Relaxed structures: amorphous SiO2/HfO2 with an oxide layer of 75% Y and 25% Be

Each slab has the added oxide between SiO2 below and HfO2 above. Learned potentials melted, quenched and relaxed it. DFT then relaxed only its middle, for up to 12 steps.

A slab (Be2Hf24O107Si24Y6), relaxed in r2SCAN:
163
Lattice="10.5 0 0 0 10.5 0 0 0 30" pbc="T T F"
O 4.485 0.013 5.318
O 4.401 7.62 5.38
O 4.502 2.638 5.864
Si 3.951 9.093 5.917
O 2.312 8.982 5.958
O 3.802 5.15 6.06
Si 5.057 1.201 6.315
O 6.688 1.162 6.48
O 2.048 3.235 6.692
Si 3.596 3.694 6.708
Si 4.222 6.594 6.661
O 0.42 6.954 7.095
Si 1.615 8.083 7.167
O 10.227 4.294 7.317
O 8.996 0.065 7.367
O 5.656 6.439 7.403
O 4.698 9.013 7.38
O 8.428 6.353 7.593
O 2.917 7.122 7.576
Si 7.608 0.792 7.796
O 4.47 0.941 7.832
Si 0.862 3.185 7.792
Si 9.959 5.845 7.834
O 0.477 1.61 7.975
O 0.916 9.347 7.968
Si 10.395 0.1 8.229
O 4.059 3.789 8.256
Si 6.963 6.134 8.296
Si 5.059 10.08 8.528
O 6.933 4.547 8.586
O 8.03 2.126 8.667
O 6.671 10.283 8.695
O 1.39 3.783 9.219
O 6.849 7.383 9.313
O 10.247 5.812 9.437
Si 7.279 3.256 9.512
Si 4.315 3.105 9.705
O 9.951 0.032 9.805
O 4.331 9.499 9.827
O 5.851 2.612 9.911
O 3.453 1.808 10.254
Si 0.834 4.941 10.272
O 8.204 3.595 10.785
O 4.148 4.268 10.838
Si 7.297 7.717 10.819
O 1.848 6.064 10.915
O 8.671 8.539 10.923
Si 9.028 10.139 11.101
Si 4.672 9.047 11.335
O 7.771 0.548 11.431
O 7.269 6.217 11.387
O 0.165 4.129 11.517
O 6.186 8.628 11.562
O 1.459 8.683 11.681
Si 3.456 1.221 11.781
O 3.818 7.74 11.814
Si 2.233 7.286 11.938
Si 9.18 3.744 12.071
O 1.962 0.771 12.18
O 4.399 10.426 12.161
Si 4.504 3.96 12.399
O 10.016 10.226 12.435
Si 1.099 9.961 12.641
O 4.162 2.384 12.677
O 6.112 4.165 12.712
Si 7.129 5.512 12.83
O 8.673 4.997 13.025
O 9.05 2.58 13.17
Y 7.11 1.367 13.34
O 3.608 4.908 13.302
O 2.044 6.806 13.468
Be 2.134 5.235 13.707
O 6.525 6.511 13.864
O 1.219 9.666 14.219
O 7.962 0.003 14.595
O 1.091 4.797 14.646
Y 4.505 6.738 14.6
O 5.759 2.176 15.123
O 9.43 7.881 15.132
Hf 9.712 9.852 15.136
Y 9.809 3.791 15.185
O 0.2 1.363 15.45
O 7.726 4.642 15.62
Y 0.992 6.966 15.791
O 4.645 10.063 15.832
O 4.304 5.006 15.918
O 3.198 7.873 15.902
Hf 6.033 3.887 16.135
O 5.999 7.32 16.238
Y 2.428 10.219 16.331
Y 8.097 6.719 16.461
O 10.054 5.51 16.726
O 0.591 9.01 16.733
Hf 5.557 0.98 16.91
Si 10.33 1.444 17.036
O 9.183 0.262 17.135
Hf 4.814 8.499 17.233
O 6.938 2.472 17.342
O 9.96 2.985 17.308
O 3.803 1.351 17.627
O 2.228 3.596 17.826
O 1.059 0.859 17.918
Hf 3.567 5 17.893
O 1.815 6.223 17.956
O 5.503 4.389 18.104
O 6.103 9.892 18.117
O 8.947 7.801 18.224
O 3.061 9.172 18.235
Hf 0.451 4.541 18.387
O 4.497 7.01 18.541
Hf 10.063 9.353 18.529
O 7.524 5.764 19.034
Hf 7.258 3.348 19.187
Hf 2.549 1.611 19.345
Hf 2.554 7.646 19.428
Be 8.801 6.72 19.459
O 6.335 1.652 19.84
O 9.04 2.884 19.846
O 10.091 5.722 19.753
O 0.747 8.548 19.913
O 3.514 5.405 19.963
Hf 5.702 5.987 19.971
O 8.783 10.079 20.023
O 1.195 3.467 20.072
Hf 6.781 10.144 20.067
O 3.766 2.846 20.362
O 3.514 0.377 20.618
O 1.008 0.867 20.558
O 6.138 4.089 20.615
O 6.373 8.259 20.555
O 8.87 7.487 20.954
O 3.225 7.835 21.224
Hf 10.342 2.391 21.317
Hf 2.662 4.127 21.553
Hf 5.312 2.355 21.664
Hf 10.062 5.94 21.834
Hf 9.964 9.338 21.791
O 6.119 0.324 21.946
O 5.934 6.202 21.908
O 1.575 5.694 22.091
Hf 2.478 0.603 22.326
O 9.668 4.028 22.372
Hf 7.34 7.646 22.407
O 9.627 0.86 22.468
O 1.726 2.531 22.498
O 4.36 4.155 22.6
O 1.193 9.658 22.629
O 7.148 2.735 22.664
O 0.106 7.569 22.877
Hf 2.197 7.727 22.881
O 8.283 9.325 23.025
O 4.194 1.345 23.15
O 8.404 6.068 23.113
Hf 7.916 0.984 23.584
Hf 5.002 5.868 23.623
O 3.314 9.459 23.581
Hf 5.234 9.91 23.563
O 5.8 7.939 23.733
Hf 8.04 4.111 23.798
O 3.247 6.599 24.125
O 6.386 4.869 24.597
O 8.639 2.455 24.703
O 6.474 0.292 24.754

A slab (Be2Hf24O107Si24Y6), relaxed in r2SCAN:
163
Lattice="10.5 0 0 0 10.5 0 0 0 29" pbc="T T F"
O 0.985 2.749 5.387
O 1.237 5.369 5.514
O 4.037 5.784 5.585
O 2.299 7.861 5.739
O 2.121 0.061 5.761
O 10.129 0.573 5.762
O 9.185 4.072 5.97
Si 1.067 1.28 6.096
O 7.373 2.01 6.149
Si 0.334 4.105 6.084
O 6.572 4.59 6.073
Si 2.515 6.272 6.062
O 6.233 7.219 6.133
O 8.583 8.67 6.066
Si 5.492 5.781 6.399
Si 7.741 3.559 6.601
Si 1.964 9.177 6.636
O 6.373 9.893 6.606
Si 9.562 9.841 6.674
Si 7.108 8.425 6.765
Si 7.122 0.737 7.164
O 0.416 9.106 7.186
O 8.574 0.166 7.691
O 1.441 1.63 7.665
O 0.587 4.054 7.685
O 2.531 6.176 7.679
O 5.068 5.57 7.959
O 2.905 9.26 7.962
O 3.155 3.699 8.23
O 7.752 3.458 8.256
O 7.347 8.009 8.325
O 6.284 1.317 8.421
Si 1.657 3.068 8.401
Si 3.575 5.255 8.514
Si 6.852 2.593 9.313
Si 2.575 9.037 9.568
Si 7.75 8.487 9.802
O 9.058 9.44 9.772
O 1.452 2.965 9.985
O 1.167 9.689 10.016
O 5.827 3.598 10.099
O 3.665 5.454 10.106
O 2.372 7.565 10.239
O 3.857 9.752 10.199
O 7.927 2.126 10.444
O 6.489 9.294 10.39
O 8.21 7.246 10.748
Si 10.255 9.737 10.791
Si 5.2 10.011 11.036
O 9.815 3.932 11.056
Si 2.77 6.292 11.174
O 10.257 0.755 11.321
Si 0.908 3.76 11.277
O 5.37 1.049 11.367
O 1.569 5.21 11.469
Si 8.56 3.083 11.57
Si 5.865 4.253 11.605
O 5.651 5.817 11.834
O 7.448 4.102 12.132
O 9.94 8.735 12.075
Si 8.79 7.501 12.261
O 4.964 9.171 12.45
O 1.078 2.7 12.54
O 3.322 6.792 12.617
Si 10.457 1.503 12.729
Be 5.127 1.768 12.691
O 5.13 3.333 12.74
O 8.986 2.245 12.923
O 9.723 6.366 12.899
O 7.465 7.727 13.172
Hf 5.516 7.167 13.338
O 0.212 0.487 13.915
Si 4.566 9.882 13.937
O 5.04 0.908 13.961
O 2.949 9.886 14.099
Y 1.653 8.046 14.233
O 1.159 5.428 14.337
Si 10.113 5.87 14.44
Y 7.176 3.876 14.561
O 5.478 5.693 14.705
O 5.205 8.695 14.828
O 9.019 4.829 14.893
Y 3.176 4.976 14.95
Y 1.964 1.051 15.346
O 10.258 7.296 15.299
O 3.084 7.123 15.377
Y 9.035 0.653 15.601
O 7.499 2.097 15.69
O 3.117 2.913 15.75
O 0.123 2.133 15.882
O 1.081 9.488 16.11
Be 5.6 5.514 16.352
O 6.662 4.402 16.576
O 4.209 4.957 17.077
O 8.706 9.458 17.137
Y 3.871 8.078 17.16
Hf 0.047 8.157 17.217
O 5.752 6.821 17.339
O 5.659 9.546 17.474
O 2.001 1.435 17.594
O 8.921 1.456 17.67
O 5.331 1.995 17.736
Hf 7.27 2.842 17.711
O 8.836 6.965 17.67
O 1.745 7.191 17.717
Hf 0.173 2.685 17.759
Hf 3.515 3.008 17.791
Hf 7.174 8.242 17.915
O 1.578 4.107 17.987
O 9.18 3.977 18.055
O 3.505 9.623 18.775
O 0.209 9.51 18.899
Hf 5.365 0.347 19.015
Hf 8.919 0.12 19.138
Hf 5.287 5.517 19.065
Hf 8.707 5.591 19.113
Hf 2.021 5.742 19.09
Hf 1.929 0.176 19.174
O 6.923 4.334 19.172
O 3.712 4.289 19.413
O 7.248 9.522 19.441
O 7.166 1.544 19.505
O 3.736 6.891 19.49
O 3.602 1.548 19.587
O 0.163 1.589 19.563
O 0.106 6.35 19.599
O 7.062 6.875 19.57
O 1.882 0.396 21.217
O 5.391 0.399 21.215
O 8.892 0.399 21.211
O 1.88 5.648 21.219
O 5.389 5.653 21.215
O 8.887 5.652 21.222
O 1.885 2.92 21.417
O 5.387 2.924 21.407
O 8.886 2.926 21.409
O 1.895 8.173 21.414
O 5.394 8.176 21.406
O 8.897 8.174 21.414
Hf 0.134 1.806 21.7
Hf 3.637 1.808 21.703
Hf 7.139 1.808 21.696
Hf 0.144 7.056 21.707
Hf 3.644 7.059 21.701
Hf 7.143 7.059 21.702
Hf 1.885 4.391 22.802
Hf 5.389 4.393 22.797
Hf 8.886 4.392 22.802
Hf 1.895 9.642 22.803
Hf 5.396 9.641 22.797
Hf 8.897 9.644 22.798
O 0.138 0.43 23.172
O 3.64 0.432 23.171
O 7.148 0.432 23.166
O 0.132 3.239 23.229
O 3.64 3.243 23.227
O 7.135 3.242 23.225
O 0.138 5.681 23.179
O 3.636 5.683 23.169
O 7.135 5.684 23.174
O 0.148 8.489 23.235
O 3.65 8.491 23.229
O 7.143 8.492 23.227

A slab (Be2Hf24O107Si24Y6), relaxed in r2SCAN:
163
Lattice="10.5 0 0 0 10.5 0 0 0 29" pbc="T T F"
O 5.09 1.649 5.475
O 2.459 2.173 5.491
O 3.092 10.142 5.458
O 7.808 2.2 5.74
O 2.63 7.328 5.765
Si 3.602 1.123 5.961
O 6.095 4.151 6.002
O 10.441 2.784 6.055
O 2.141 4.635 6.149
O 9.418 0.23 6.219
Si 6.279 2.517 6.192
O 0.182 6.115 6.211
Si 3.26 8.761 6.308
Si 1.507 3.139 6.388
Si 9.194 1.832 6.517
Si 1.749 6.162 6.541
O 4.846 8.746 6.532
O 8.343 5.433 6.648
O 9.32 8.074 6.775
O 6.265 6.781 6.947
Si 6.777 5.261 6.992
Si 9.443 6.507 7.147
O 7.219 9.412 7.07
Si 8.832 9.543 7.171
Si 6.088 8.315 7.438
O 3.617 1.126 7.591
O 6.202 2.205 7.791
O 2.619 8.9 7.786
O 1.699 2.822 7.982
O 8.988 1.961 8.142
O 1.749 6.509 8.148
O 6.53 4.688 8.492
Si 3.077 2.262 8.619
O 4.138 3.494 8.719
O 9.324 9.931 8.67
O 9.465 6.393 8.778
Si 5.746 3.326 8.869
Si 2.61 7.685 8.86
O 5.972 8.357 9.07
O 3.969 6.852 9.174
Si 9.384 0.907 9.335
O 0.373 1.076 9.883
O 2.941 1.51 10.015
O 1.396 7.782 10.014
Si 10.414 6.936 10.103
Si 5.002 7.699 10.144
O 6.066 2.988 10.383
O 8.401 1.047 10.629
Si 1.623 1.126 10.879
O 9.482 7.932 10.945
O 4.159 8.898 10.854
O 0.137 5.607 11.12
O 5.814 6.835 11.2
O 1.921 10.145 11.536
Si 5.964 3.317 11.942
O 1.487 2.178 12.038
Si 3.368 9.643 12.069
Si 8.14 1.238 12.205
O 6.769 4.687 12.323
O 6.698 1.96 12.499
O 4.49 3.377 12.591
Si 6.09 6.156 12.649
Si 0.388 5.522 12.728
O 4.119 0.399 12.764
O 9.215 2.186 12.917
Y 8.943 8.342 12.871
O 1.819 6.261 13.012
O 7.918 10.361 13.041
O 3.205 8.551 13.257
O 0.432 4.071 13.503
O 4.763 5.904 13.479
O 7.046 7.209 13.477
O 9.805 6.366 13.612
Y 2.713 2.124 13.714
Be 4.28 4.507 13.674
Si 2.159 7.547 13.952
Si 10.088 2.807 14.132
Y 5.833 0.551 14.188
O 0.783 8.405 14.311
O 0.591 1.645 14.697
O 3.697 3.822 14.912
O 6.363 2.451 15.152
O 8.793 8.574 15.217
O 3.911 1.119 15.416
O 9.12 3.305 15.381
O 2.735 6.995 15.351
Hf 6.92 7.746 15.54
O 5.628 9.242 15.451
Hf 10.154 6.939 15.659
Y 10.418 10.228 15.933
O 8.315 5.997 16.027
O 5.556 6.392 16.235
Hf 4.656 2.808 16.353
Be 9.256 4.645 16.362
O 0.225 5.256 16.602
Y 3.708 9.731 16.689
Hf 7.659 2.501 16.802
Hf 3.717 6.181 16.939
O 0.419 8.239 16.983
O 1.698 0.253 17.07
O 8.829 0.791 17.111
O 6.045 1.175 17.198
O 6.155 3.87 17.209
O 3.336 4.2 17.464
O 7.347 7.772 17.578
O 8.622 4.166 17.762
Hf 6.907 5.626 17.821
O 3.037 7.867 17.811
O 3.9 0.383 18.503
O 4.955 5.819 18.66
O 0.075 1.993 18.782
Hf 1.928 0.974 18.904
Y 0.227 4.524 18.855
Hf 1.178 7.901 18.865
O 9.976 6.701 18.988
Hf 5.757 0.931 19.136
O 9.864 9.409 19.109
Hf 9.089 0.772 19.155
Hf 8.4 7.979 19.226
O 7.537 2.081 19.262
O 4.928 2.702 19.322
Hf 3.908 4.303 19.45
O 1.999 5.974 19.513
O 2.258 2.903 19.637
O 7.281 9.839 19.621
O 7.458 6.195 19.672
O 1.886 9.644 19.685
O 0.592 0.926 21.26
O 5.841 0.921 21.272
O 0.587 4.421 21.261
O 5.837 4.415 21.274
O 0.589 7.923 21.262
O 5.838 7.911 21.274
O 3.121 0.92 21.456
O 8.37 0.918 21.466
O 3.117 4.425 21.458
O 8.364 4.416 21.474
O 3.119 7.923 21.458
O 8.367 7.918 21.469
Hf 2.003 2.672 21.739
Hf 2.002 6.173 21.742
Hf 2.004 9.672 21.742
Hf 7.253 2.666 21.761
Hf 7.253 6.167 21.76
Hf 7.256 9.668 21.756
Hf 4.587 0.919 22.853
Hf 9.845 0.919 22.851
Hf 4.586 4.42 22.855
Hf 9.844 4.417 22.853
Hf 4.586 7.919 22.855
Hf 9.843 7.919 22.852
O 0.64 2.672 23.218
O 5.883 2.666 23.233
O 0.639 6.17 23.219
O 5.883 6.164 23.233
O 0.638 9.674 23.217
O 5.882 9.668 23.223
O 3.44 2.671 23.269
O 8.697 2.666 23.286
O 3.44 6.173 23.274
O 8.698 6.17 23.282
O 3.439 9.671 23.277
O 8.697 9.67 23.282

A slab (Be2Hf24O107Si24Y6), relaxed in r2SCAN:
163
Lattice="10.5 0 0 0 10.5 0 0 0 29" pbc="T T F"
O 4.387 8.602 5.45
O 2.157 7.042 5.59
O 7.006 9.18 5.616
O 1.742 9.541 5.669
O 4.971 0.527 5.861
O 9.665 8.575 5.878
Si 2.89 8.423 6.026
Si 5.517 9.542 6.167
O 5.868 2.868 6.305
O 2.182 4.626 6.33
O 10.315 5.756 6.27
O 10.125 0.453 6.398
O 7.888 6.806 6.374
Si 8.16 8.385 6.449
O 8.047 4.34 6.475
Si 0.329 9.527 6.488
O 3.144 2.26 6.613
Si 1.388 6 6.568
Si 4.702 1.822 6.772
O 0.4 2.81 6.789
Si 8.85 5.644 6.939
Si 1.938 3.24 7.093
Si 7.188 3.207 7.197
Si 9.874 1.693 7.37
O 8.286 2.009 7.352
O 3.113 8.473 7.643
O 5.635 9.435 7.78
O 8.072 8.752 8.043
O 0.643 9.047 8.026
O 1.496 6.551 8.099
O 4.987 1.571 8.364
O 8.966 5.626 8.562
Si 1.843 8.073 8.567
O 1.97 3.516 8.678
O 6.578 3.609 8.666
O 10.328 1.296 8.855
Si 6.776 9.222 8.907
Si 5.378 2.795 9.398
Si 0.927 2.429 9.591
O 7.185 0.035 9.777
O 4.346 3.882 9.865
O 6.139 8.12 9.927
Si 9.105 6.138 10.084
O 2.114 8.197 10.113
O 10.45 3.351 10.463
O 0.103 5.88 10.611
O 1.835 1.644 10.687
O 8.817 7.656 10.743
O 5.748 1.987 10.796
Si 6.551 0.621 11.15
O 8.051 5.476 11.208
Si 0.508 4.554 11.436
Si 5.67 8.317 11.466
Si 2.762 8.6 11.509
O 3.109 10.176 11.604
O 2.05 4.582 11.71
O 4.156 7.793 11.726
O 5.687 9.899 11.781
Y 3.979 4.001 11.922
Si 2.401 1.042 12.081
Si 8.149 6.896 12.071
O 7.527 1.023 12.36
O 6.712 7.535 12.446
O 1.625 8.371 12.637
O 10.211 4.285 12.826
O 3.317 2.068 12.908
O 1.185 0.512 13.151
O 9.082 6.684 13.404
O 4.519 5.339 13.504
Si 1.378 9.476 13.812
Be 9.582 5.228 13.853
Si 7.125 1.004 13.964
Y 10.069 2.459 14.267
O 5.586 0.811 14.428
O 7.698 2.456 14.424
O 8.12 10.401 14.575
Be 9.861 7.423 14.743
O 0.079 8.976 14.651
O 2.652 9.389 14.81
O 1.53 3.286 14.91
Si 4.666 6.146 14.87
O 9.157 4.405 15.076
O 5.315 7.666 15.185
Y 3.657 2.404 15.342
O 0.511 6.431 15.304
O 6.07 5.458 15.484
O 3.211 6.189 15.624
O 8.7 7.74 15.776
Y 4.82 9.745 15.786
Hf 7.368 3.871 15.904
O 10.013 1.238 16.104
Hf 1.492 4.807 16.126
Hf 9.059 9.844 16.235
Y 1.818 7.943 16.323
O 5.563 2.94 16.389
Hf 6.995 7.143 16.472
O 3.563 0.786 16.66
O 6.974 9.321 16.856
O 3.104 3.933 16.954
O 7.882 2.626 17.439
O 7.533 5.295 17.41
O 0.179 8.962 17.352
O 0.192 3.926 17.459
O 3.61 8.683 17.547
Hf 9.828 2.107 18.021
O 8.833 0.196 18.229
Hf 5.979 2.339 18.237
O 1.869 6.064 18.322
O 6.92 7.455 18.469
O 5.778 0.453 18.677
Y 3.269 0.408 18.796
O 0.92 0.955 18.78
O 4.002 2.382 18.838
Hf 3.499 4.316 18.864
O 4.699 6.005 18.879
Hf 7.076 9.424 18.99
Hf 3.644 7.613 19.195
Hf 0.079 9.68 19.204
Hf 0.149 4.952 19.278
Hf 7.141 5.64 19.34
O 5.861 3.858 19.547
O 9.337 3.317 19.64
O 9.038 6.034 19.567
O 1.935 8.817 19.708
O 1.823 3.778 19.795
O 5.222 8.69 19.791
O 8.865 8.811 19.816
O 7.166 4.849 21.381
O 0.164 4.852 21.38
O 3.664 4.853 21.382
O 0.172 10.103 21.376
O 3.671 10.098 21.377
O 7.166 10.101 21.379
O 0.165 2.327 21.574
O 3.667 2.325 21.568
O 7.163 2.324 21.572
O 0.161 7.575 21.575
O 3.665 7.573 21.578
O 7.169 7.571 21.569
Hf 1.916 3.442 21.86
Hf 5.414 3.444 21.863
Hf 8.913 3.442 21.863
Hf 1.914 8.689 21.86
Hf 5.418 8.69 21.861
Hf 8.915 8.691 21.86
Hf 0.167 0.854 22.961
Hf 3.668 0.854 22.959
Hf 7.164 0.856 22.963
Hf 0.16 6.104 22.966
Hf 3.662 6.103 22.968
Hf 7.165 6.105 22.965
O 1.913 4.808 23.336
O 5.412 4.811 23.337
O 8.913 4.812 23.336
O 1.919 10.058 23.331
O 5.419 10.061 23.334
O 8.919 10.065 23.328
O 1.919 2 23.384
O 5.413 2.005 23.39
O 8.913 2.004 23.39
O 1.909 7.25 23.39
O 5.418 7.253 23.388
O 8.911 7.256 23.395

A slab (Be2Hf24O107Si24Y6), relaxed in r2SCAN:
163
Lattice="10.5 0 0 0 10.5 0 0 0 29" pbc="T T F"
O 2.104 0.169 5.449
O 1.002 2.716 5.386
O 2.278 7.878 5.408
O 9.487 4.816 5.503
O 1.642 5.239 5.515
O 3.65 2.209 5.651
O 10.461 9.365 5.711
Si 0.465 4.179 5.928
Si 2.14 1.703 6.001
Si 1.547 9.244 5.99
O 4.192 6.049 6.093
Si 2.596 6.413 6.113
O 9.032 7.354 6.094
O 7.857 9.764 6.057
O 6.905 5.936 6.152
O 5.622 3.816 6.25
O 6.033 1.217 6.423
Si 8.516 5.862 6.364
Si 9.152 8.893 6.522
Si 4.952 2.414 6.599
Si 5.515 5.344 6.766
Si 6.982 0.121 7.125
O 0.287 3.91 7.518
O 2.01 1.713 7.637
O 1.738 9.137 7.593
O 2.138 6.531 7.668
O 8.753 5.523 7.928
O 6.092 9.52 7.955
O 8.085 0.843 8.109
O 4.447 2.524 8.149
O 9.304 9.105 8.158
O 5.449 5.414 8.402
O 3.814 0.083 8.517
Si 2.284 7.912 8.49
Si 9.769 4.477 8.619
Si 3.244 1.565 8.679
O 3.886 8.082 8.739
Si 4.805 9.402 8.926
Si 9.014 10.354 9.068
O 10.343 0.773 9.342
O 9.424 3.241 9.541
O -0.001 5.504 9.669
Si 6.022 6.043 9.832
O 1.446 8.005 9.883
O 6.896 7.353 10.001
O 2.789 2.124 10.12
Si 9.893 1.933 10.343
O 8.504 9.757 10.438
O 6.952 4.831 10.536
O 4.995 9.179 10.583
O 4.631 6.336 10.692
O 8.495 1.641 11.022
Si 0.296 5.286 11.214
Si 2.032 2.72 11.426
O 1.572 4.28 11.358
O 0.543 1.99 11.515
Si 4.422 7.755 11.465
Si 1.373 8.093 11.523
Y 7.08 8.907 11.683
Si 7.746 4.568 11.9
O 2.921 7.994 11.944
O 9.419 4.688 11.975
O 0.601 6.677 12.006
O 0.734 9.332 12.303
Si 7.828 1.629 12.461
O 7.157 3.145 12.466
O 6.53 0.711 12.605
O 2.83 2.266 12.725
O 5.37 7.813 12.736
O 7.306 5.513 13.132
Y 4.939 2.277 13.419
O 9.009 1.562 13.554
Y 0.708 0.566 13.658
O 4.67 4.862 13.676
O 7.58 8.467 13.755
Be 6.08 7.965 14.152
O 2.01 5.093 14.312
Si 6.204 5.167 14.287
Y 0.01 5.489 14.715
O 4.427 0.828 14.802
Si 3.462 4.785 14.858
O 6.458 3.745 15.056
O 6.282 6.51 15.136
O 5.176 8.605 15.297
O 3.714 3.249 15.394
O 9.974 0.073 15.451
O 1.91 0.768 15.47
Y 8.499 8.906 15.595
Be 3.29 1.536 15.749
Y 8.395 2.021 15.689
O 7.208 0.223 15.837
O 10.062 7.205 15.832
O 9.88 3.81 15.852
O 3.985 5.601 16.176
Hf 5.337 10.351 16.279
Hf 5.246 7.228 16.921
Hf 0.663 0.266 17.137
Hf 5.187 3.614 17.061
O 4.186 1.55 17.19
O 7.06 8.28 17.202
O 6.82 2.455 17.299
O 1.679 8.943 17.365
O 1.547 2.118 17.52
O 6.254 5.367 17.529
O 1.12 5.462 17.485
O 4.542 9.082 17.644
O 9.496 1.67 17.692
Hf 0.25 7.454 17.745
Hf 0.185 3.581 17.767
O 9.607 9.251 17.845
O 3.84 3.81 18.587
O 3.859 6.934 18.565
O 9.095 6.88 18.744
O 9.031 3.945 18.812
Hf 7.912 8.765 18.931
Hf 2.971 1.799 19.002
Hf 7.863 2.096 18.959
Hf 2.612 5.439 18.974
Hf 7.612 5.457 19.02
Hf 3.022 9 18.982
O 1.459 0.22 19.262
O 7.194 0.174 19.281
O 3.964 0.2 19.51
O 1.373 3.746 19.503
O 6.602 3.659 19.54
O 1.447 7.236 19.459
O 6.637 7.221 19.532
O 2.603 1.955 21.107
O 7.85 1.951 21.095
O 2.607 5.453 21.114
O 7.853 5.458 21.098
O 2.603 8.948 21.107
O 7.852 8.95 21.102
O 5.324 1.944 21.295
O 0.079 1.954 21.297
O 5.329 5.447 21.304
O 0.08 5.45 21.301
O 5.327 8.944 21.301
O 0.078 8.952 21.295
Hf 1.195 0.201 21.587
Hf 6.441 0.196 21.584
Hf 1.197 3.702 21.595
Hf 6.44 3.696 21.579
Hf 1.198 7.201 21.592
Hf 6.446 7.197 21.589
Hf 3.859 1.943 22.692
Hf 9.106 1.951 22.681
Hf 3.862 5.444 22.697
Hf 9.107 5.45 22.684
Hf 3.859 8.943 22.692
Hf 9.11 8.951 22.684
O 7.815 3.703 23.046
O 2.568 0.2 23.058
O 5.01 0.193 23.117
O 7.815 0.207 23.053
O 10.256 0.201 23.11
O 2.567 3.696 23.07
O 5.011 3.69 23.114
O 10.255 3.699 23.116
O 2.567 7.203 23.069
O 5.011 7.192 23.119
O 7.817 7.202 23.063
O 10.256 7.203 23.11

A slab (Be2Hf24O107Si24Y6), relaxed in r2SCAN:
163
Lattice="10.5 0 0 0 10.5 0 0 0 29" pbc="T T F"
O 3.56 4.599 5.31
O 1.228 3.155 5.513
O 5.62 2.829 5.636
O 6.222 5.467 5.564
O 1.014 5.761 5.663
O 0.452 0.403 5.907
O 6.392 0.08 6.021
Si 5.069 4.354 5.957
Si 2.032 4.522 5.962
O 8.871 6.285 5.978
O 6.923 8.059 6.085
O 0.21 8.219 6.168
Si 7.275 6.494 6.319
Si 0.953 1.858 6.474
Si 10.4 6.647 6.464
Si 6.131 1.59 6.588
Si 10.399 9.663 6.84
Si 7.186 9.444 6.9
O 8.786 9.761 7.011
O 2.431 1.623 7.083
O 7.603 1.926 7.147
O 10.278 2.245 7.528
O 4.848 4.446 7.563
O 2.263 4.556 7.574
O 5.017 1.381 7.742
O 8.531 4.134 7.903
O 7.056 6.276 7.911
Si 8.781 2.547 8.035
O 0.083 6.417 8.074
Si 3.51 1.493 8.275
O 0.661 9.747 8.286
O 6.623 9.384 8.435
Si 3.548 4.322 8.533
Si 7.683 5.137 8.841
O 3.064 0.186 9.085
O 3.448 2.837 9.18
Si 10.403 5.821 9.53
O 8.748 2.079 9.552
Si 1.602 10.149 9.586
O 3.584 5.444 9.678
O 8.83 5.747 9.83
O 6.617 4.609 9.929
O 0.564 4.401 10.024
Si 6.663 9.242 10.041
O 8.069 10.065 10.313
O 0.805 0.771 10.466
O 7.106 7.752 10.542
Si 8.058 1.13 10.646
O 0.568 6.875 10.557
O 1.985 9.007 10.671
O 5.403 9.648 10.931
O 6.584 1.568 10.994
Si 3.65 5.58 11.29
Si 0.909 4.264 11.62
Si 6.555 4.775 11.556
O 3.598 7.15 11.685
Si 0.249 1.232 11.922
O 9.092 1.198 11.943
O 2.397 4.78 11.934
O 4.973 4.873 11.867
Si 2.562 8.36 12.027
O 0.684 2.784 12.148
Si 0.091 6.889 12.101
Si 7.646 7.577 12.06
O 9.254 7.715 12.211
O 7.331 3.554 12.263
O 7.29 6.01 12.333
Be 6.597 2.187 12.363
O 10.393 5.284 12.49
O 1.345 7.569 12.892
O 7.122 8.71 13.087
O 3.164 9.371 13.131
Y 5.332 9.916 13.076
O 0.606 0.35 13.196
O 6.176 1.355 13.551
Y 8.793 10.495 14.105
Y 8.378 4.26 14.161
O 6.282 4.187 14.53
Y 2.256 0.526 14.812
O 3.214 2.811 14.807
O 9.649 8.622 14.784
O 8.758 2.193 14.866
O 7.817 6.187 15.101
O 4.228 6.559 15.084
O 1.269 4.944 15.235
Y 2.234 7.157 15.242
O 0.843 2.236 15.436
Y 5.355 2.428 15.35
O 4.37 0.253 15.531
Si 1.928 3.469 15.55
Hf 5.84 5.688 15.815
O 7.512 9.813 15.772
Be 9.826 2.384 16.027
Hf 8.435 7.849 16.031
O 1.499 9.468 16.074
O 9.724 3.728 16.952
O 6.468 7.224 17.029
O 2.23 3.699 17.149
O 5.567 4.136 17.052
O 9.584 1.204 17.231
O 9.733 6.653 17.209
O 6.052 1.529 17.319
O 2.119 6.541 17.256
O 2.501 0.982 17.47
Hf 4.41 0.085 17.603
Hf 7.686 0.21 17.602
Hf 0.628 5.077 17.557
Hf 0.714 10.42 17.73
O 9.066 9.163 17.816
O 3.828 8.768 18.09
O 6.201 9.625 18.42
Hf 5.842 3.033 18.849
Hf 2.491 2.611 18.942
Hf 9.386 2.705 18.922
Hf 2.549 7.509 18.922
Hf 5.938 7.691 18.879
O 0.939 8.867 18.927
O 7.719 3.745 19.036
Hf 9.647 7.639 18.991
O 0.682 3.769 19.139
O 4.063 3.761 19.244
O 4.279 1.223 19.317
O 7.977 1.145 19.378
O 0.746 1.19 19.378
O 0.725 6.351 19.396
O 4.318 6.591 19.419
O 7.769 6.921 19.406
O 2.514 2.43 21.06
O 6.017 2.433 21.057
O 9.508 2.436 21.061
O 2.53 7.679 21.053
O 6.024 7.682 21.053
O 9.516 7.684 21.059
O 2.519 10.404 21.249
O 6.023 10.407 21.248
O 2.523 5.152 21.252
O 6.023 5.154 21.255
O 9.523 5.158 21.262
O 9.521 10.406 21.251
Hf 0.77 1.02 21.542
Hf 4.271 1.021 21.537
Hf 7.771 1.025 21.54
Hf 0.775 6.267 21.542
Hf 4.274 6.27 21.539
Hf 7.771 6.273 21.545
Hf 2.521 3.683 22.645
Hf 6.019 3.684 22.645
Hf 9.518 3.685 22.649
Hf 2.525 8.932 22.637
Hf 6.024 8.935 22.637
Hf 9.522 8.936 22.642
O 0.765 2.388 23.015
O 4.27 2.39 23.012
O 7.764 2.392 23.017
O 0.78 7.638 23.009
O 4.278 7.641 23.01
O 7.768 7.643 23.017
O 0.775 4.83 23.075
O 4.269 4.833 23.07
O 7.769 4.835 23.074
O 0.773 10.079 23.068
O 4.272 10.083 23.062
O 7.774 10.085 23.065
